Relaxed structures from a DFT study of Rh (Fm-3m); under a constant hydrostatic pressure of 8 GPa, in tension along [111]

They can include metastable forms, forms that only their symmetry keeps from distorting, and reference structures, such as a clean host or a free molecule. Many lattices were held, and may come from another functional.

The crystal (Rh), relaxed in r2SCAN with its tensile strain held at 1% and its other strains free, under a hydrostatic pressure of 8 GPa:
{"group": "R-3m", "cell": {"a": 2.658, "c": 6.589}, "sites": [["Rh", "3a", 0, 0, 0]]}

The crystal (Rh), relaxed in r2SCAN with its tensile strain held at 2.5% and its other strains free, under a hydrostatic pressure of 8 GPa:
{"group": "R-3m", "cell": {"a": 2.65, "c": 6.687}, "sites": [["Rh", "3a", 0, 0, 0]]}

The crystal (Rh), relaxed in r2SCAN with its tensile strain held at 5% and its other strains free, under a hydrostatic pressure of 8 GPa:
{"group": "R-3m", "cell": {"a": 2.638, "c": 6.85}, "sites": [["Rh", "3a", 0, 0, 0]]}

The crystal (Rh), relaxed in r2SCAN with its tensile strain held at 7.5% and its other strains free, under a hydrostatic pressure of 8 GPa:
{"group": "R-3m", "cell": {"a": 2.628, "c": 7.013}, "sites": [["Rh", "3a", 0, 0, 0]]}

The crystal (Rh), relaxed in r2SCAN with its tensile strain held at 10% and its other strains free, under a hydrostatic pressure of 8 GPa:
{"group": "R-3m", "cell": {"a": 2.618, "c": 7.176}, "sites": [["Rh", "3a", 0, 0, 0]]}

The crystal (Rh), relaxed in r2SCAN with its tensile strain held at 12.5% and its other strains free, under a hydrostatic pressure of 8 GPa:
{"group": "R-3m", "cell": {"a": 2.609, "c": 7.34}, "sites": [["Rh", "3a", 0, 0, 0]]}

The crystal (Rh), relaxed in r2SCAN with its tensile strain held at 15% and its other strains free, under a hydrostatic pressure of 8 GPa:
{"group": "R-3m", "cell": {"a": 2.6, "c": 7.503}, "sites": [["Rh", "3a", 0, 0, 0]]}

The crystal (Rh), relaxed in r2SCAN with its tensile strain held at 17.5% and its other strains free, under a hydrostatic pressure of 8 GPa:
{"group": "R-3m", "cell": {"a": 2.593, "c": 7.666}, "sites": [["Rh", "3a", 0, 0, 0]]}

The crystal (Rh), relaxed in r2SCAN with its tensile strain held at 20% and its other strains free, under a hydrostatic pressure of 8 GPa:
{"group": "R-3m", "cell": {"a": 2.586, "c": 7.829}, "sites": [["Rh", "3a", 0, 0, 0]]}

The crystal (Rh), relaxed in r2SCAN with its tensile strain held at 25% and its other strains free, under a hydrostatic pressure of 8 GPa:
{"group": "R-3m", "cell": {"a": 2.572, "c": 8.155}, "sites": [["Rh", "3a", 0, 0, 0]]}

The crystal (Rh), relaxed in r2SCAN with its tensile strain held at 27.5% and its other strains free, under a hydrostatic pressure of 8 GPa:
{"group": "R-3m", "cell": {"a": 2.566, "c": 8.318}, "sites": [["Rh", "3a", 0, 0, 0]]}

The crystal (Rh), relaxed in r2SCAN with its tensile strain held at 22.5% and its other strains free, under a hydrostatic pressure of 8 GPa:
{"group": "R-3m", "cell": {"a": 2.579, "c": 7.992}, "sites": [["Rh", "3a", 0, 0, 0]]}

The crystal (Rh), relaxed in PBEsol with its tensile strain held at 1% and its other strains free, under a hydrostatic pressure of 8 GPa:
{"group": "R-3m", "cell": {"a": 2.645, "c": 6.557}, "sites": [["Rh", "3a", 0, 0, 0]]}

The crystal (Rh), relaxed in PBEsol with its tensile strain held at 2.5% and its other strains free, under a hydrostatic pressure of 8 GPa:
{"group": "R-3m", "cell": {"a": 2.637, "c": 6.655}, "sites": [["Rh", "3a", 0, 0, 0]]}

The crystal (Rh), relaxed in PBEsol with its tensile strain held at 5% and its other strains free, under a hydrostatic pressure of 8 GPa:
{"group": "R-3m", "cell": {"a": 2.626, "c": 6.817}, "sites": [["Rh", "3a", 0, 0, 0]]}

The crystal (Rh), relaxed in PBEsol with its tensile strain held at 7.5% and its other strains free, under a hydrostatic pressure of 8 GPa:
{"group": "R-3m", "cell": {"a": 2.616, "c": 6.979}, "sites": [["Rh", "3a", 0, 0, 0]]}

The crystal (Rh), relaxed in PBEsol with its tensile strain held at 10% and its other strains free, under a hydrostatic pressure of 8 GPa:
{"group": "R-3m", "cell": {"a": 2.606, "c": 7.142}, "sites": [["Rh", "3a", 0, 0, 0]]}

The crystal (Rh), relaxed in PBEsol with its tensile strain held at 12.5% and its other strains free, under a hydrostatic pressure of 8 GPa:
{"group": "R-3m", "cell": {"a": 2.598, "c": 7.304}, "sites": [["Rh", "3a", 0, 0, 0]]}

The crystal (Rh), relaxed in PBEsol with its tensile strain held at 15% and its other strains free, under a hydrostatic pressure of 8 GPa:
{"group": "R-3m", "cell": {"a": 2.589, "c": 7.466}, "sites": [["Rh", "3a", 0, 0, 0]]}

The crystal (Rh), relaxed in PBEsol with its tensile strain held at 17.5% and its other strains free, under a hydrostatic pressure of 8 GPa:
{"group": "R-3m", "cell": {"a": 2.581, "c": 7.629}, "sites": [["Rh", "3a", 0, 0, 0]]}

The crystal (Rh), relaxed in PBEsol with its tensile strain held at 20% and its other strains free, under a hydrostatic pressure of 8 GPa:
{"group": "R-3m", "cell": {"a": 2.574, "c": 7.791}, "sites": [["Rh", "3a", 0, 0, 0]]}

The crystal (Rh), relaxed in PBEsol with its tensile strain held at 25% and its other strains free, under a hydrostatic pressure of 8 GPa:
{"group": "R-3m", "cell": {"a": 2.561, "c": 8.115}, "sites": [["Rh", "3a", 0, 0, 0]]}

The crystal (Rh), relaxed in PBEsol with its tensile strain held at 27.5% and its other strains free, under a hydrostatic pressure of 8 GPa:
{"group": "R-3m", "cell": {"a": 2.555, "c": 8.278}, "sites": [["Rh", "3a", 0, 0, 0]]}

The crystal (Rh), relaxed in PBEsol with its tensile strain held at 22.5% and its other strains free, under a hydrostatic pressure of 8 GPa:
{"group": "R-3m", "cell": {"a": 2.567, "c": 7.953}, "sites": [["Rh", "3a", 0, 0, 0]]}

The crystal (Rh), relaxed in RPBE with its tensile strain held at 1% and its other strains free, under a hydrostatic pressure of 8 GPa:
{"group": "R-3m", "cell": {"a": 2.691, "c": 6.672}, "sites": [["Rh", "3a", 0, 0, 0]]}

The crystal (Rh), relaxed in RPBE with its tensile strain held at 2.5% and its other strains free, under a hydrostatic pressure of 8 GPa:
{"group": "R-3m", "cell": {"a": 2.683, "c": 6.771}, "sites": [["Rh", "3a", 0, 0, 0]]}

The crystal (Rh), relaxed in RPBE with its tensile strain held at 5% and its other strains free, under a hydrostatic pressure of 8 GPa:
{"group": "R-3m", "cell": {"a": 2.672, "c": 6.936}, "sites": [["Rh", "3a", 0, 0, 0]]}

The crystal (Rh), relaxed in RPBE with its tensile strain held at 7.5% and its other strains free, under a hydrostatic pressure of 8 GPa:
{"group": "R-3m", "cell": {"a": 2.662, "c": 7.101}, "sites": [["Rh", "3a", 0, 0, 0]]}

The crystal (Rh), relaxed in RPBE with its tensile strain held at 10% and its other strains free, under a hydrostatic pressure of 8 GPa:
{"group": "R-3m", "cell": {"a": 2.653, "c": 7.266}, "sites": [["Rh", "3a", 0, 0, 0]]}

The crystal (Rh), relaxed in RPBE with its tensile strain held at 12.5% and its other strains free, under a hydrostatic pressure of 8 GPa:
{"group": "R-3m", "cell": {"a": 2.644, "c": 7.431}, "sites": [["Rh", "3a", 0, 0, 0]]}

The crystal (Rh), relaxed in RPBE with its tensile strain held at 15% and its other strains free, under a hydrostatic pressure of 8 GPa:
{"group": "R-3m", "cell": {"a": 2.635, "c": 7.596}, "sites": [["Rh", "3a", 0, 0, 0]]}

The crystal (Rh), relaxed in RPBE with its tensile strain held at 17.5% and its other strains free, under a hydrostatic pressure of 8 GPa:
{"group": "R-3m", "cell": {"a": 2.628, "c": 7.762}, "sites": [["Rh", "3a", 0, 0, 0]]}

The crystal (Rh), relaxed in RPBE with its tensile strain held at 20% and its other strains free, under a hydrostatic pressure of 8 GPa:
{"group": "R-3m", "cell": {"a": 2.621, "c": 7.927}, "sites": [["Rh", "3a", 0, 0, 0]]}

The crystal (Rh), relaxed in RPBE with its tensile strain held at 25% and its other strains free, under a hydrostatic pressure of 8 GPa:
{"group": "R-3m", "cell": {"a": 2.608, "c": 8.257}, "sites": [["Rh", "3a", 0, 0, 0]]}

The crystal (Rh), relaxed in RPBE with its tensile strain held at 27.5% and its other strains free, under a hydrostatic pressure of 8 GPa:
{"group": "R-3m", "cell": {"a": 2.602, "c": 8.422}, "sites": [["Rh", "3a", 0, 0, 0]]}

The crystal (Rh), relaxed in RPBE with its tensile strain held at 22.5% and its other strains free, under a hydrostatic pressure of 8 GPa:
{"group": "R-3m", "cell": {"a": 2.614, "c": 8.092}, "sites": [["Rh", "3a", 0, 0, 0]]}
